Relaxed surfaces of LaPtP (P-6m2)

Miller indices refer to the conventional cell with roughly a = 4.2 Å, c = 4.2 Å. A slab's termination, or an adsorbate's site, needn't be the most stable one. Unless it was free, the lattice is the bulk crystal's, which may come from another functional.

A (10-11) slab (3 La, 3 P and 3 Pt atoms), relaxed in RPBE with the first 5 atoms held:
9
Lattice="4.2687 0 0 2.1344 5.5553 0 0 0 22.0787" pbc="T T F"
Pt 2.134 0.566 6.842
La 4.269 2.908 7.19
P 2.134 5.272 7.23
Pt 2.134 3.823 9.329
La 2.134 0.635 9.789
P 4.269 2.901 10.211
Pt 4.269 1.337 12.135
La 2.134 3.714 12.476
P 2.134 0.412 12.813

A (10-11) slab (3 La, 3 P and 3 Pt atoms), relaxed in RPBE with the first 5 atoms held:
9
Lattice="4.2687 0 0 2.1344 5.5553 0 0 0 22.0787" pbc="T T F"
P 2.134 0.474 6.76
La 2.134 3.763 7.085
Pt 4.269 1.383 7.446
P 4.269 3.003 9.329
La 2.134 0.635 9.789
Pt 2.134 3.901 10.268
La 4.269 2.945 12.381
P 2.134 5.314 12.366
Pt 2.134 0.609 12.735

A (10-11) slab with H added as an adsorbate (1 H, 6 La, 6 P and 6 Pt atoms), relaxed in RPBE with the first 10 atoms held:
19
Lattice="2.1344 5.5553 0 -6.4031 5.5553 0 0 0 22.0787" pbc="T T F"
P -4.269 6.029 6.76
P 0 6.029 6.76
La -2.134 3.763 7.085
La -4.269 9.318 7.085
Pt 0 1.383 7.446
Pt -2.134 6.938 7.446
P 0 3.003 9.329
P -2.134 8.558 9.329
La -4.269 6.19 9.789
La 0 6.19 9.789
Pt -2.124 3.882 10.221
Pt -4.276 9.442 10.225
P -4.192 10.908 12.222
P -2.219 5.279 12.27
La 0.005 2.953 12.433
La -2.176 8.61 12.444
Pt -0.017 6.103 12.676
Pt -4.243 6.352 12.911
H -4.326 7.775 13.847

A (10-11) slab with H added as an adsorbate (1 H, 6 La, 6 P and 6 Pt atoms), relaxed in RPBE with the first 10 atoms held:
19
Lattice="2.1344 5.5553 0 -6.4031 5.5553 0 0 0 22.0787" pbc="T T F"
Pt -4.269 6.121 6.842
Pt 0 6.121 6.842
La 0 2.908 7.19
P -2.134 5.272 7.23
La -2.134 8.464 7.19
P -4.269 10.827 7.23
Pt -2.134 3.823 9.329
Pt -4.269 9.378 9.329
La -4.269 6.19 9.789
La 0 6.19 9.789
P -0.003 2.904 10.208
P -2.132 8.481 10.223
Pt -2.139 6.969 12.154
Pt 0.005 1.456 12.266
La -2.114 3.779 12.539
La -4.289 9.392 12.474
P -4.236 6 12.761
P -0.026 6.045 12.765
H 0.03 2.796 13.401

A (10-11) slab with H added as an adsorbate (1 H, 6 La, 6 P and 6 Pt atoms), relaxed in RPBE with the first 10 atoms held:
19
Lattice="2.1344 5.5553 0 -6.4031 5.5553 0 0 0 22.0787" pbc="T T F"
Pt -4.269 6.121 6.842
Pt 0 6.121 6.842
La 0 2.908 7.19
P -2.134 5.272 7.23
La -2.134 8.464 7.19
P -4.269 10.827 7.23
Pt -2.134 3.823 9.329
Pt -4.269 9.378 9.329
La -4.269 6.19 9.789
La 0 6.19 9.789
P 0.001 2.905 10.207
P -2.135 8.502 10.253
Pt -2.138 6.873 12.149
Pt -0.003 1.318 12.155
La -2.071 3.652 12.436
La -4.328 9.27 12.415
P -0.012 5.914 12.821
P -4.264 6.059 12.948
H -4.268 6.075 14.387
